Relaxed surfaces of TeLiLaBa3O8 (Cmcm)

Miller indices refer to the conventional cell with roughly a = 5.7 Å, b = 13.3 Å, c = 11.4 Å. A slab's termination, or an adsorbate's site, needn't be the most stable one. Unless it was free, the lattice is the bulk crystal's, which may come from another functional.

A (010) slab (12 Ba, 4 La, 4 Li, 32 O and 4 Te atoms), relaxed in r2SCAN+rVV10 with the first 16 atoms held:
56
Lattice="5.6305 0 0 0 11.2078 0 0 0 28.1523" pbc="T T F"
La 2.815 8.406 12.517
Ba 0 0.037 12.644
Ba 0 5.567 12.644
Ba 2.815 2.802 12.742
O 2.815 5.712 12.66
O 2.815 11.1 12.66
O 0 8.406 12.895
O 0 2.802 13.448
O 2.815 8.406 14.704
O 2.815 2.802 15.257
Ba 0 8.406 15.411
O 0 0.108 15.492
O 0 5.496 15.492
Ba 2.815 5.641 15.508
Ba 2.815 11.171 15.508
La 0 2.802 15.635
O 0 8.406 8.203
O 0 2.802 8.442
Ba 0 5.715 8.608
Ba 2.815 8.406 8.605
Ba 0 11.096 8.608
O 2.815 0.181 8.714
O 2.815 5.422 8.714
La 2.815 2.802 8.998
Li 0 2.802 10.365
O 1.48 6.943 10.635
O 4.151 6.943 10.635
O 1.48 9.868 10.635
O 4.151 9.868 10.635
Te 2.815 0.008 10.67
O 1.491 1.393 10.701
O 4.14 1.393 10.701
O 1.491 4.211 10.701
O 4.14 4.211 10.701
Te 2.815 5.596 10.67
Li 0 8.406 10.751
Li 2.815 2.802 17.402
O 1.336 1.339 17.518
O 4.295 1.339 17.518
O 1.336 4.264 17.518
O 4.295 4.264 17.518
Te 0 5.612 17.482
O 1.325 6.997 17.451
O 4.306 6.997 17.451
O 1.325 9.815 17.451
O 4.306 9.815 17.451
Te 0 11.2 17.482
Li 2.815 8.406 17.788
La 0 8.406 19.154
O 0 5.785 19.438
O 0 11.026 19.438
Ba 2.815 0.112 19.545
Ba 0 2.802 19.547
Ba 2.815 5.492 19.545
O 2.815 8.406 19.71
O 2.815 2.802 19.949

A (010) slab (18 Ba, 6 La, 6 Li, 48 O and 6 Te atoms), relaxed in r2SCAN+rVV10 with the first 30 atoms held:
84
Lattice="5.6305 0 0 0 11.2078 0 0 0 34.9567" pbc="T T F"
O 0 2.802 13.448
O 2.815 8.406 14.704
O 2.815 2.802 15.257
Ba 0 8.406 15.411
O 0 0.108 15.492
O 0 5.496 15.492
Ba 2.815 5.641 15.508
Ba 2.815 11.171 15.508
La 0 2.802 15.635
Li 2.815 2.802 17.204
Te 0 0 17.478
O 1.343 1.352 17.501
O 4.287 1.352 17.501
O 1.343 4.251 17.501
O 4.287 4.251 17.501
Te 0 5.604 17.478
O 1.343 6.956 17.456
O 4.287 6.956 17.456
O 1.343 9.855 17.456
O 4.287 9.855 17.456
Li 2.815 8.406 17.753
La 0 8.406 19.322
Ba 2.815 0.037 19.448
Ba 2.815 5.567 19.448
Ba 0 2.802 19.546
O 0 5.712 19.464
O 0 11.1 19.464
O 2.815 8.406 19.7
O 2.815 2.802 20.252
O 0 8.406 21.509
O 0 8.406 8.221
O 0 2.802 8.442
Ba 0 5.705 8.603
Ba 2.815 8.406 8.606
Ba 0 11.107 8.603
O 2.815 0.184 8.71
O 2.815 5.42 8.71
La 2.815 2.802 9.002
Li 0 2.802 10.373
O 1.482 6.941 10.629
O 4.149 6.941 10.629
O 1.482 9.871 10.629
O 4.149 9.871 10.629
Te 2.815 0.013 10.666
O 1.49 1.395 10.7
O 4.141 1.395 10.7
O 1.49 4.209 10.7
O 4.141 4.209 10.7
Te 2.815 5.591 10.666
Li 0 8.406 10.707
La 2.815 8.406 12.512
Ba 0 0.015 12.619
Ba 0 5.589 12.619
O 2.815 5.708 12.653
O 2.815 11.104 12.653
Ba 2.815 2.802 12.78
O 0 8.406 12.874
O 0 2.802 22.083
Ba 2.815 8.406 22.177
O 2.815 0.104 22.304
O 2.815 5.5 22.304
Ba 0 5.619 22.337
Ba 0 11.193 22.337
La 2.815 2.802 22.445
Li 0 2.802 24.249
O 1.482 1.337 24.328
O 4.149 1.337 24.328
O 1.482 4.267 24.328
O 4.149 4.267 24.328
Te 2.815 5.617 24.291
O 1.49 6.999 24.257
O 4.141 6.999 24.257
O 1.49 9.813 24.257
O 4.141 9.813 24.257
Te 2.815 11.195 24.291
Li 0 8.406 24.584
La 2.815 8.406 25.955
O 2.815 5.788 26.247
O 2.815 11.024 26.247
Ba 0 0.101 26.353
Ba 2.815 2.802 26.351
Ba 0 5.503 26.353
O 0 8.406 26.515
O 0 2.802 26.736
